Relaxed structures from a DFT study of O on C's site at the single Shockley stacking fault (4,2) on (0001) in SiC (P63mc)

They can include metastable forms and reference structures, such as a clean host or a free molecule. Learned potentials proposed many of the starting structures, and made any amorphous part.

A guest at one site (C143OSi144), relaxed in r2SCAN:
288
Lattice="9.2357 -5.3322 0 0 10.6644 0 -1.5393 -0.8887 30.214" pbc="T T T"
Si 4.618 -2.666 0.001
Si 7.697 -2.666 0.001
Si 0 0 0.001
Si 3.079 0 0.001
Si 6.157 0 0.001
Si 1.54 2.666 0.001
Si 4.618 2.666 0.001
Si 7.697 2.666 0.001
Si 0 5.332 0.001
Si 3.079 5.332 0.001
Si 6.157 5.333 0.001
Si 1.539 7.999 0.001
C 4.618 -2.663 1.895
C 7.697 -2.663 1.895
C 0 0.003 1.895
C 3.079 0.003 1.895
C 6.157 0.003 1.895
C 1.54 2.669 1.895
C 4.618 2.669 1.895
C 7.696 2.669 1.895
C 0 5.335 1.895
C 3.079 5.335 1.895
C 6.157 5.335 1.895
C 1.539 8.001 1.895
Si 6.158 -3.551 2.52
Si 1.539 -0.886 2.52
Si 4.618 -0.886 2.52
Si 7.697 -0.885 2.52
Si 0 1.78 2.52
Si 3.079 1.78 2.52
Si 6.157 1.78 2.52
Si 1.54 4.447 2.52
Si 4.618 4.447 2.52
Si 7.697 4.447 2.52
Si 0 7.113 2.52
Si 3.079 7.113 2.52
C 6.158 -3.549 4.409
C 1.539 -0.883 4.409
C 4.618 -0.883 4.409
C 7.697 -0.883 4.409
C 0.001 1.783 4.409
C 3.079 1.783 4.409
C 6.157 1.783 4.409
C 1.54 4.449 4.408
C 4.618 4.449 4.408
C 7.697 4.449 4.409
C 0 7.115 4.409
C 3.079 7.115 4.408
Si 7.697 -4.438 5.036
Si 3.079 -1.771 5.035
Si 6.158 -1.771 5.036
Si 1.54 0.895 5.035
Si 4.618 0.895 5.035
Si 7.696 0.894 5.036
Si 0 3.561 5.035
Si 3.079 3.561 5.035
Si 6.157 3.561 5.035
Si 1.539 6.227 5.035
Si 4.618 6.227 5.035
Si 0 8.894 5.036
C 7.698 -4.436 6.925
C 3.079 -1.769 6.923
C 6.157 -1.768 6.925
C 1.54 0.897 6.925
C 4.617 0.897 6.925
C 7.695 0.897 6.925
C 0 3.563 6.923
C 3.079 3.563 6.924
C 6.157 3.563 6.923
C 1.539 6.229 6.923
C 4.619 6.229 6.923
C 0 8.896 6.925
Si 4.618 -2.657 7.555
Si 7.697 -2.657 7.555
Si 0.002 0.01 7.559
Si 3.079 0.008 7.556
Si 6.155 0.01 7.559
Si 1.539 2.675 7.554
Si 4.619 2.675 7.554
Si 7.696 2.675 7.555
Si -0.001 5.34 7.555
Si 3.079 5.342 7.553
Si 6.158 5.341 7.555
Si 1.54 8.007 7.555
C 4.617 -2.655 9.448
C 7.697 -2.656 9.448
C 1.539 2.678 9.45
C 7.696 2.677 9.448
C -0.002 5.342 9.448
C 3.079 5.347 9.447
C 6.16 5.342 9.448
C 1.54 8.01 9.447
C 0.006 0.013 9.458
C 3.079 0.009 9.452
C 6.152 0.013 9.458
C 4.618 2.678 9.45
Si 7.698 -4.432 10.076
Si 3.079 -1.769 10.077
Si 6.157 -1.77 10.075
Si 1.549 0.904 10.079
Si 4.609 0.904 10.079
Si 7.696 0.9 10.076
Si -0.002 3.566 10.074
Si 3.079 3.571 10.064
Si 6.16 3.566 10.074
Si 1.536 6.234 10.072
Si 4.622 6.234 10.072
Si 0.001 8.895 10.075
C 7.701 -4.434 11.964
C 3.079 -1.767 11.967
C 6.157 -1.769 11.958
C 1.555 0.91 11.989
C 4.602 0.91 11.989
C 7.693 0.899 11.964
C 0 3.565 11.963
C 3.079 3.581 11.957
C 6.158 3.566 11.962
C 1.535 6.235 11.956
C 4.622 6.235 11.957
C 0.001 8.896 11.959
Si 3.079 1.821 12.525
Si 6.159 -3.545 12.593
Si 1.534 -0.881 12.59
Si 4.624 -0.882 12.59
Si 7.69 -0.879 12.592
Si -0.001 1.786 12.589
Si 6.159 1.787 12.589
Si 1.535 4.467 12.583
Si 4.623 4.467 12.583
Si 7.704 4.453 12.592
Si -0.001 7.119 12.593
Si 3.079 7.11 12.589
O 3.078 2.05 14.379
C 6.167 -3.563 14.48
C 1.492 -0.909 14.455
C 4.667 -0.91 14.454
C 7.698 -0.891 14.477
C 0.032 1.778 14.474
C 6.125 1.779 14.474
C 7.695 4.441 14.477
C 1.539 4.456 14.47
C 4.619 4.455 14.471
C -0.01 7.101 14.48
C 3.078 7.094 14.465
Si 4.601 -2.673 15.12
Si 7.703 -2.665 15.108
Si -0.003 -0.003 15.097
Si 6.16 -0.003 15.097
Si 1.492 2.725 15.109
Si 4.662 2.724 15.108
Si 7.691 2.667 15.108
Si -0.01 5.333 15.106
Si 3.079 5.339 15.097
Si 6.167 5.333 15.106
Si 1.556 7.991 15.12
Si 3.08 -0.483 15.27
C 4.634 -2.687 17.005
C 7.7 -2.677 16.99
C 0.004 -0.008 16.986
C 3.078 -0.003 17.045
C 6.153 -0.008 16.987
C 1.559 2.651 16.964
C 4.598 2.651 16.963
C 7.692 2.655 16.99
C -0.001 5.321 16.99
C 3.079 5.326 16.988
C 6.158 5.32 16.99
C 1.523 7.978 17.005
Si 7.696 -4.453 17.622
Si 3.079 -1.807 17.609
Si 6.16 -1.791 17.626
Si 1.541 0.881 17.624
Si 4.616 0.881 17.624
Si 7.696 0.878 17.622
Si 0.001 3.545 17.608
Si 6.157 3.545 17.608
Si 3.079 3.55 17.622
Si 1.533 6.21 17.628
Si 4.624 6.21 17.628
Si -0.002 8.874 17.626
C 7.696 -4.455 19.515
C 3.079 -1.799 19.52
C 6.159 -1.786 19.519
C 1.537 0.88 19.515
C 4.62 0.88 19.515
C 7.697 0.878 19.515
C 0.005 3.541 19.506
C 3.079 3.543 19.512
C 6.153 3.541 19.506
C 1.54 6.207 19.52
C 4.618 6.206 19.52
C -0.001 8.878 19.519
Si 4.617 -2.678 20.142
Si 7.698 -2.677 20.138
Si -0.001 -0.01 20.142
Si 3.079 -0.017 20.135
Si 6.159 -0.01 20.142
Si 1.54 2.654 20.14
Si 4.617 2.654 20.14
Si 7.695 2.656 20.138
Si 0.001 5.32 20.138
Si 3.079 5.321 20.143
Si 6.156 5.32 20.138
Si 1.541 7.987 20.142
C 4.62 -2.676 22.031
C 7.698 -2.675 22.027
C 0 -0.008 22.03
C 3.079 -0.009 22.026
C 6.157 -0.008 22.03
C 1.54 2.658 22.027
C 4.618 2.658 22.027
C 7.695 2.658 22.027
C 0 5.322 22.027
C 3.079 5.322 22.03
C 6.158 5.322 22.027
C 1.538 7.989 22.031
Si 6.158 -3.564 22.659
Si 1.54 -0.897 22.66
Si 4.618 -0.897 22.66
Si 7.696 -0.897 22.66
Si 0.001 1.769 22.66
Si 3.079 1.768 22.659
Si 6.157 1.769 22.66
Si 1.539 4.435 22.661
Si 4.618 4.435 22.661
Si 7.697 4.435 22.66
Si -0.001 7.101 22.659
Si 3.079 7.101 22.661
C 6.158 -3.561 24.554
C 1.54 -0.894 24.554
C 4.618 -0.894 24.554
C 7.696 -0.895 24.554
C 0.001 1.772 24.554
C 3.079 1.772 24.554
C 6.157 1.772 24.554
C 1.539 4.438 24.555
C 4.618 4.438 24.555
C 7.697 4.437 24.554
C -0.001 7.103 24.554
C 3.079 7.103 24.555
Si 4.618 -2.672 25.179
Si 7.697 -2.672 25.179
Si 0.001 -0.005 25.179
Si 3.079 -0.005 25.179
Si 6.157 -0.005 25.179
Si 1.54 2.661 25.179
Si 4.618 2.661 25.179
Si 7.696 2.661 25.179
Si 0 5.327 25.179
Si 3.079 5.327 25.179
Si 6.158 5.327 25.179
Si 1.539 7.993 25.179
C 4.618 -2.669 27.068
C 7.697 -2.669 27.068
C 0 -0.003 27.068
C 3.079 -0.003 27.068
C 6.157 -0.003 27.068
C 1.54 2.663 27.068
C 4.618 2.663 27.068
C 7.697 2.663 27.068
C 0 5.329 27.068
C 3.079 5.329 27.068
C 6.157 5.329 27.068
C 1.539 7.995 27.068
Si 7.697 -4.446 27.695
Si 3.079 -1.78 27.694
Si 6.157 -1.78 27.695
Si 1.54 0.886 27.695
Si 4.618 0.886 27.695
Si 7.697 0.886 27.695
Si 0 3.552 27.695
Si 3.079 3.552 27.695
Si 6.157 3.552 27.695
Si 1.539 6.218 27.695
Si 4.618 6.218 27.695
Si 0 8.884 27.695
C 7.697 -4.444 29.583
C 3.079 -1.778 29.583
C 6.157 -1.778 29.583
C 1.54 0.888 29.583
C 4.618 0.888 29.583
C 7.697 0.888 29.583
C 0 3.555 29.583
C 3.079 3.555 29.583
C 6.157 3.555 29.583
C 1.54 6.221 29.583
C 4.618 6.221 29.583
C 0 8.887 29.583

A guest at one site (C143OSi144), relaxed in r2SCAN:
288
Lattice="9.2357 -5.3322 0 0 10.6644 0 -1.5393 -0.8887 30.214" pbc="T T T"
Si 4.612 -2.662 -0.001
Si 3.074 0.017 0.007
Si 6.147 0.005 0.014
Si 9.226 0.003 0.003
Si 4.611 2.673 0.003
Si 3.069 5.339 0.014
Si 1.523 7.994 0.007
O 8.973 -5.181 1.768
C 4.642 -2.679 1.874
C 7.683 -2.657 1.888
C 3.113 0.045 1.868
C 6.163 0.004 1.899
C 1.523 2.636 1.884
C 4.616 2.669 1.893
C 7.715 2.696 1.884
C -0.003 5.333 1.893
C 3.078 5.326 1.899
C 6.143 5.339 1.888
C 1.518 7.946 1.867
Si 6.147 -3.549 2.526
Si 7.692 -0.874 2.526
Si -0.029 1.846 2.521
Si 3.081 1.776 2.527
Si 6.153 1.778 2.524
Si 1.537 4.447 2.524
Si 4.603 4.441 2.526
Si 7.623 4.435 2.52
Si 0.003 7.109 2.527
Si 4.593 -0.919 2.558
Si 3.093 7.147 2.558
Si 2.068 -1.194 2.756
C 6.159 -3.556 4.411
C 4.66 -0.876 4.436
C 7.709 -0.892 4.407
C -0.001 1.755 4.374
C 3.083 1.771 4.409
C 6.17 1.78 4.404
C 1.543 4.432 4.404
C 4.628 4.435 4.407
C 7.716 4.456 4.373
C 0.009 7.11 4.409
C 3.089 7.068 4.436
C 1.522 -0.878 4.484
Si 7.697 -4.443 5.034
Si 3.104 -1.791 4.986
Si 6.172 -1.772 5.05
Si 1.54 0.884 5.043
Si 4.636 0.886 5.044
Si 7.704 0.885 5.037
Si 0.007 3.551 5.021
Si 3.086 3.552 5.037
Si 6.164 3.551 5.021
Si 1.552 6.207 5.044
Si 4.621 6.206 5.05
Si 0.006 8.889 5.043
C 7.708 -4.45 6.916
C 3.097 -1.788 6.919
C 6.17 -1.786 6.931
C 1.548 0.89 6.925
C 4.626 0.889 6.926
C 7.703 0.883 6.922
C 0.009 3.543 6.912
C 3.087 3.553 6.922
C 6.173 3.554 6.912
C 1.543 6.214 6.927
C 4.632 6.214 6.931
C 0.003 8.88 6.925
Si 0.011 -0.006 7.548
Si 3.089 -0.012 7.547
Si 1.555 7.996 7.547
Si 4.626 -2.67 7.558
Si 7.705 -2.673 7.555
Si 6.163 -0.006 7.553
Si 1.551 2.662 7.555
Si 4.627 2.664 7.551
Si 7.707 2.659 7.555
Si 0.007 5.326 7.551
Si 3.087 5.33 7.552
Si 6.168 5.329 7.555
C 7.707 -2.672 9.448
C 0.008 -0.004 9.445
C 3.086 -0.003 9.446
C 6.164 -0.004 9.448
C 1.547 2.664 9.448
C 4.627 2.666 9.446
C 7.702 2.661 9.448
C 0.006 5.325 9.446
C 3.086 5.329 9.448
C 6.168 5.327 9.448
C 1.546 7.995 9.446
C 4.628 -2.671 9.453
Si 7.706 -4.448 10.072
Si 3.086 -1.781 10.07
Si 6.165 -1.782 10.072
Si 1.547 0.885 10.069
Si 4.624 0.886 10.069
Si 7.702 0.884 10.071
Si 0.008 3.551 10.073
Si 3.086 3.553 10.071
Si 6.165 3.551 10.073
Si 1.546 6.218 10.069
Si 4.626 6.217 10.072
Si 0.008 8.883 10.069
C 7.702 -4.446 11.962
C 3.084 -1.78 11.961
C 6.163 -1.78 11.962
C 1.544 0.886 11.96
C 4.623 0.887 11.96
C 7.702 0.886 11.961
C 0.005 3.552 11.962
C 3.084 3.552 11.961
C 6.162 3.552 11.962
C 1.544 6.218 11.96
C 4.623 6.217 11.962
C 0.005 8.885 11.96
Si 6.162 -3.557 12.587
Si 1.544 -0.891 12.586
Si 4.623 -0.891 12.586
Si 7.701 -0.891 12.587
Si 0.005 1.775 12.587
Si 3.083 1.775 12.586
Si 6.162 1.775 12.586
Si 1.544 4.442 12.586
Si 4.623 4.441 12.587
Si 7.702 4.441 12.587
Si 0.005 7.108 12.586
Si 3.083 7.107 12.586
C 6.16 -3.556 14.477
C 1.542 -0.89 14.477
C 4.621 -0.89 14.477
C 7.699 -0.89 14.478
C 0.003 1.776 14.477
C 3.081 1.776 14.477
C 6.16 1.776 14.477
C 1.542 4.443 14.477
C 4.621 4.442 14.478
C 7.699 4.442 14.477
C 0.003 7.109 14.477
C 3.081 7.108 14.477
Si 4.62 -2.667 15.102
Si 7.699 -2.667 15.102
Si 0.003 -0.001 15.102
Si 3.081 -0.001 15.102
Si 6.159 -0.001 15.102
Si 1.542 2.665 15.102
Si 4.62 2.665 15.102
Si 7.699 2.665 15.102
Si 0.003 5.332 15.102
Si 3.081 5.331 15.102
Si 6.16 5.331 15.102
Si 1.542 7.998 15.102
C 4.618 -2.666 16.992
C 7.697 -2.666 16.992
C 0 0 16.992
C 3.079 0 16.992
C 6.158 0 16.992
C 1.54 2.666 16.992
C 4.618 2.666 16.992
C 7.697 2.666 16.992
C 0.001 5.333 16.992
C 3.079 5.333 16.992
C 6.158 5.332 16.992
C 1.54 7.999 16.992
Si 7.697 -4.443 17.622
Si 3.079 -1.777 17.622
Si 6.157 -1.777 17.622
Si 1.539 0.889 17.621
Si 4.618 0.889 17.622
Si 7.696 0.889 17.622
Si 0 3.555 17.622
Si 3.079 3.555 17.622
Si 6.157 3.555 17.622
Si 1.539 6.222 17.622
Si 4.618 6.221 17.622
Si 0 8.888 17.622
C 7.694 -4.442 19.517
C 3.076 -1.776 19.517
C 6.155 -1.776 19.517
C 1.537 0.89 19.517
C 4.616 0.89 19.517
C 7.694 0.89 19.517
C -0.002 3.557 19.517
C 3.076 3.557 19.517
C 6.155 3.556 19.517
C 1.537 6.223 19.517
C 4.616 6.223 19.517
C -0.002 8.889 19.517
Si 4.615 -2.664 20.14
Si 7.694 -2.664 20.14
Si -0.002 0.002 20.14
Si 3.076 0.002 20.14
Si 6.155 0.002 20.14
Si 1.537 2.668 20.14
Si 4.616 2.668 20.14
Si 7.694 2.668 20.14
Si -0.003 5.334 20.14
Si 3.076 5.335 20.14
Si 6.155 5.334 20.14
Si 1.537 8 20.14
C 4.613 -2.663 22.03
C 7.692 -2.663 22.029
C -0.004 0.003 22.03
C 3.074 0.003 22.03
C 6.153 0.003 22.029
C 1.535 2.669 22.029
C 4.614 2.669 22.029
C 7.692 2.669 22.03
C -0.005 5.336 22.03
C 3.074 5.336 22.03
C 6.153 5.335 22.029
C 1.534 8.002 22.03
Si 6.152 -3.551 22.659
Si 1.534 -0.886 22.661
Si 4.613 -0.885 22.659
Si 7.692 -0.886 22.66
Si -0.005 1.78 22.66
Si 3.074 1.781 22.66
Si 6.153 1.781 22.66
Si 1.534 4.447 22.659
Si 4.613 4.447 22.659
Si 7.692 4.447 22.659
Si -0.005 7.113 22.661
Si 3.072 7.114 22.661
C 6.15 -3.55 24.555
C 1.532 -0.884 24.557
C 4.611 -0.884 24.553
C 7.69 -0.885 24.555
C -0.007 1.781 24.556
C 3.073 1.782 24.555
C 6.151 1.782 24.556
C 1.532 4.448 24.553
C 4.611 4.448 24.555
C 7.69 4.448 24.555
C -0.007 7.114 24.557
C 3.069 7.116 24.558
Si 4.61 -2.661 25.178
Si 7.689 -2.662 25.179
Si -0.007 0.004 25.179
Si 3.073 0.005 25.178
Si 6.149 0.004 25.177
Si 1.533 2.672 25.177
Si 4.611 2.671 25.179
Si 7.69 2.671 25.179
Si -0.007 5.336 25.178
Si 3.07 5.337 25.178
Si 6.15 5.337 25.175
Si 1.528 8.005 25.185
C 4.608 -2.66 27.065
C 7.687 -2.661 27.071
C -0.009 0.006 27.072
C 3.071 0.006 27.066
C 6.147 0.004 27.064
C 1.531 2.673 27.064
C 4.61 2.672 27.071
C 7.687 2.672 27.072
C -0.008 5.336 27.066
C 3.069 5.339 27.065
C 6.15 5.337 27.065
C 1.524 8.008 27.082
Si 7.687 -4.438 27.688
Si 3.07 -1.77 27.699
Si 6.146 -1.771 27.693
Si 1.535 0.898 27.689
Si 4.61 0.892 27.695
Si 7.687 0.889 27.689
Si -0.007 3.561 27.695
Si 3.068 3.562 27.693
Si 6.147 3.561 27.688
Si 1.529 6.225 27.699
Si 4.608 6.227 27.686
Si -0.018 8.898 27.707
C 7.683 -4.437 29.594
C 3.066 -1.77 29.582
C 6.146 -1.77 29.579
C 1.534 0.898 29.572
C 4.611 0.895 29.583
C 7.686 0.89 29.572
C -0.009 3.559 29.583
C 3.067 3.562 29.579
C 6.145 3.564 29.594
C 1.527 6.229 29.582
C 4.61 6.226 29.57
C -0.033 8.906 29.631
Si 6.135 -3.54 30.21
Si 0.001 1.783 30.207
Si 6.153 1.775 30.207
Si 4.594 4.456 30.21
Si 7.656 4.467 30.174

A guest at one site (C143OSi144), relaxed in r2SCAN:
288
Lattice="9.2357 -5.3322 0 0 10.6644 0 -1.5393 -0.8887 30.214" pbc="T T T"
Si 4.618 -2.667 0.001
Si 7.697 -2.667 0.001
Si 0 -0.001 0.001
Si 3.079 -0.001 0.001
Si 6.157 -0.001 0
Si 1.54 2.666 0.001
Si 4.618 2.666 0.001
Si 7.697 2.666 0.001
Si 0 5.332 0.001
Si 3.079 5.332 0
Si 6.157 5.332 0.001
Si 1.539 7.998 0.001
C 4.618 -2.667 1.891
C 7.697 -2.667 1.891
C 0 -0.001 1.891
C 3.079 -0.001 1.891
C 6.157 -0.001 1.891
C 1.54 2.665 1.891
C 4.618 2.666 1.891
C 7.697 2.666 1.891
C 0 5.332 1.891
C 3.079 5.332 1.891
C 6.157 5.332 1.891
C 1.539 7.998 1.891
Si 6.157 -3.555 2.517
Si 1.54 -0.889 2.517
Si 4.618 -0.889 2.517
Si 7.697 -0.889 2.517
Si 0 1.777 2.517
Si 3.079 1.777 2.517
Si 6.157 1.777 2.517
Si 1.54 4.443 2.517
Si 4.618 4.443 2.517
Si 7.697 4.443 2.517
Si 0 7.109 2.517
Si 3.079 7.109 2.517
C 6.157 -3.555 4.402
C 1.54 -0.889 4.402
C 4.618 -0.889 4.401
C 7.697 -0.889 4.401
C 0 1.777 4.402
C 3.079 1.777 4.402
C 6.157 1.777 4.401
C 1.54 4.443 4.401
C 4.618 4.443 4.401
C 7.697 4.443 4.402
C 0 7.109 4.402
C 3.079 7.109 4.401
Si 7.697 -4.444 5.03
Si 3.079 -1.778 5.029
Si 6.157 -1.778 5.03
Si 1.54 0.888 5.03
Si 4.618 0.888 5.03
Si 7.696 0.888 5.03
Si 0 3.555 5.029
Si 3.079 3.555 5.03
Si 6.157 3.554 5.029
Si 1.54 6.22 5.03
Si 4.618 6.22 5.03
Si 0 8.886 5.03
C 7.696 -4.444 6.915
C 3.08 -1.779 6.914
C 6.158 -1.777 6.915
C 1.54 0.888 6.915
C 4.619 0.888 6.915
C 7.696 0.888 6.915
C 0 3.555 6.914
C 3.079 3.555 6.915
C 6.156 3.554 6.914
C 1.54 6.22 6.915
C 4.618 6.22 6.915
C 0 8.886 6.915
Si 4.619 -2.668 7.547
Si 7.697 -2.665 7.547
Si 0 -0.001 7.548
Si 3.08 -0.002 7.547
Si 6.157 -0.001 7.55
Si 1.539 2.667 7.547
Si 4.617 2.665 7.547
Si 7.695 2.665 7.547
Si 0 5.333 7.547
Si 3.079 5.332 7.55
Si 6.156 5.331 7.547
Si 1.541 7.997 7.547
C 4.621 -2.668 9.437
C 7.698 -2.664 9.437
C 0 -0.001 9.44
C 3.081 -0.003 9.437
C 6.157 -0.001 9.442
C 1.539 2.668 9.437
C 4.615 2.664 9.437
C 7.694 2.665 9.437
C 0 5.335 9.437
C 3.079 5.332 9.442
C 6.155 5.329 9.437
C 1.542 7.997 9.437
Si 7.692 -4.441 10.059
Si 3.083 -1.78 10.062
Si 6.158 -1.779 10.067
Si 1.544 0.891 10.059
Si 4.617 0.888 10.067
Si 7.697 0.89 10.067
Si 0 3.559 10.062
Si 3.078 3.553 10.067
Si 6.153 3.552 10.061
Si 1.539 6.222 10.067
Si 4.62 6.22 10.067
Si 0 8.881 10.059
C 7.685 -4.437 11.941
C 3.083 -1.781 11.945
C 1.551 0.895 11.941
C 0 3.559 11.945
C 6.154 3.552 11.944
C 0 8.873 11.941
C 6.157 -1.777 11.957
C 4.619 0.888 11.957
C 7.696 0.887 11.957
C 3.079 3.555 11.957
C 1.54 6.219 11.957
C 4.617 6.22 11.957
Si 6.155 -3.554 12.575
Si 1.53 -0.884 12.562
Si 4.617 -0.889 12.579
Si 7.696 -0.891 12.579
Si 0 1.765 12.562
Si 3.081 1.778 12.576
Si 6.159 1.777 12.579
Si 1.54 4.442 12.579
Si 4.619 4.444 12.579
Si 7.706 4.448 12.561
Si 0 7.107 12.575
Si 3.077 7.109 12.579
C 6.161 -3.557 14.477
C 1.58 -0.913 14.453
C 4.619 -0.889 14.475
C 7.696 -0.888 14.475
C 0 1.823 14.453
C 3.075 1.774 14.477
C 6.157 1.776 14.475
C 1.54 4.444 14.475
C 4.617 4.443 14.475
C 7.655 4.419 14.453
C 0 7.113 14.477
C 3.079 7.108 14.475
Si -0.001 -0.001 14.65
Si 4.614 -2.665 15.095
Si 7.701 -2.661 15.095
Si 3.081 -0.007 15.095
Si 6.158 0 15.089
Si 1.535 2.67 15.095
Si 4.621 2.667 15.094
Si 7.691 2.667 15.095
Si 0 5.327 15.095
Si 3.079 5.332 15.089
Si 6.156 5.326 15.095
Si 1.546 7.999 15.095
C 4.618 -2.667 16.99
C 7.713 -2.691 16.993
C 3.048 -0.002 16.993
C 6.157 -0.001 16.989
C 1.523 2.64 16.993
C 4.618 2.665 16.99
C 7.71 2.693 16.992
C 0 5.332 16.99
C 3.078 5.332 16.989
C 6.187 5.329 16.992
C 1.526 8.024 16.993
O 0.002 0 17.269
Si 3.081 -1.779 17.618
Si 6.159 -1.786 17.624
Si 4.61 0.891 17.623
Si 7.703 0.894 17.623
Si 3.077 3.546 17.623
Si 0 3.557 17.618
Si 6.155 3.553 17.619
Si 1.533 6.226 17.623
Si 4.626 6.223 17.623
Si 7.649 -4.416 17.674
Si 1.586 0.915 17.675
Si 0.001 8.831 17.674
C 7.698 -4.445 19.535
C 3.079 -1.778 19.518
C 6.16 -1.778 19.518
C 1.538 0.888 19.536
C 4.616 0.886 19.518
C 7.696 0.89 19.518
C 0 3.555 19.518
C 3.076 3.554 19.518
C 6.156 3.554 19.518
C 1.54 6.223 19.518
C 4.619 6.219 19.518
C 0 8.888 19.535
Si 4.62 -2.668 20.144
Si 6.157 0 20.143
Si 4.616 2.664 20.144
Si 0 5.334 20.144
Si 3.079 5.332 20.143
Si 7.697 -2.658 20.153
Si 0 -0.001 20.168
Si 3.086 -0.005 20.154
Si 1.539 2.674 20.154
Si 7.689 2.662 20.153
Si 6.15 5.328 20.153
Si 1.547 7.994 20.153
C 4.619 -2.667 22.031
C 7.697 -2.665 22.036
C 0 0 22.044
C 3.079 -0.002 22.036
C 6.157 0 22.031
C 1.539 2.667 22.036
C 4.617 2.665 22.031
C 7.695 2.666 22.036
C 0 5.333 22.031
C 3.079 5.332 22.031
C 6.157 5.331 22.036
C 1.541 7.998 22.036
Si 6.157 -3.555 22.667
Si 1.542 -0.89 22.672
Si 4.62 -0.89 22.667
Si 7.697 -0.887 22.667
Si 0 1.779 22.672
Si 3.079 1.777 22.667
Si 6.156 1.776 22.667
Si 1.539 4.445 22.667
Si 4.616 4.442 22.667
Si 7.694 4.442 22.672
Si 0 7.109 22.667
Si 3.081 7.108 22.667
C 6.157 -3.555 24.557
C 1.54 -0.889 24.56
C 4.619 -0.889 24.557
C 7.697 -0.888 24.557
C 0 1.778 24.56
C 3.079 1.777 24.557
C 6.157 1.777 24.557
C 1.539 4.444 24.557
C 4.618 4.443 24.557
C 7.696 4.443 24.56
C 0 7.109 24.557
C 3.079 7.109 24.557
Si 4.618 -2.667 25.184
Si 7.696 -2.666 25.185
Si 0 0 25.186
Si 3.08 0 25.185
Si 6.157 0 25.184
Si 1.54 2.666 25.185
Si 4.618 2.666 25.184
Si 7.696 2.665 25.185
Si 0 5.332 25.184
Si 3.079 5.332 25.184
Si 6.157 5.332 25.185
Si 1.54 7.997 25.185
C 4.618 -2.667 27.069
C 7.696 -2.666 27.069
C 0 0 27.07
C 3.079 0 27.069
C 6.157 0 27.069
C 1.54 2.666 27.069
C 4.618 2.666 27.069
C 7.697 2.665 27.069
C 0 5.332 27.069
C 3.079 5.332 27.069
C 6.157 5.332 27.069
C 1.54 7.998 27.069
Si 7.696 -4.444 27.697
Si 3.079 -1.778 27.697
Si 6.157 -1.778 27.697
Si 1.54 0.888 27.697
Si 4.618 0.888 27.697
Si 7.697 0.888 27.697
Si 0 3.554 27.697
Si 3.079 3.554 27.697
Si 6.157 3.554 27.697
Si 1.539 6.22 27.697
Si 4.618 6.221 27.697
Si 0 8.886 27.697
C 7.697 -4.444 29.582
C 3.079 -1.778 29.582
C 6.157 -1.778 29.582
C 1.54 0.888 29.582
C 4.618 0.888 29.582
C 7.697 0.888 29.582
C 0 3.554 29.582
C 3.079 3.554 29.582
C 6.157 3.554 29.582
C 1.539 6.22 29.582
C 4.618 6.22 29.582
C 0 8.886 29.582
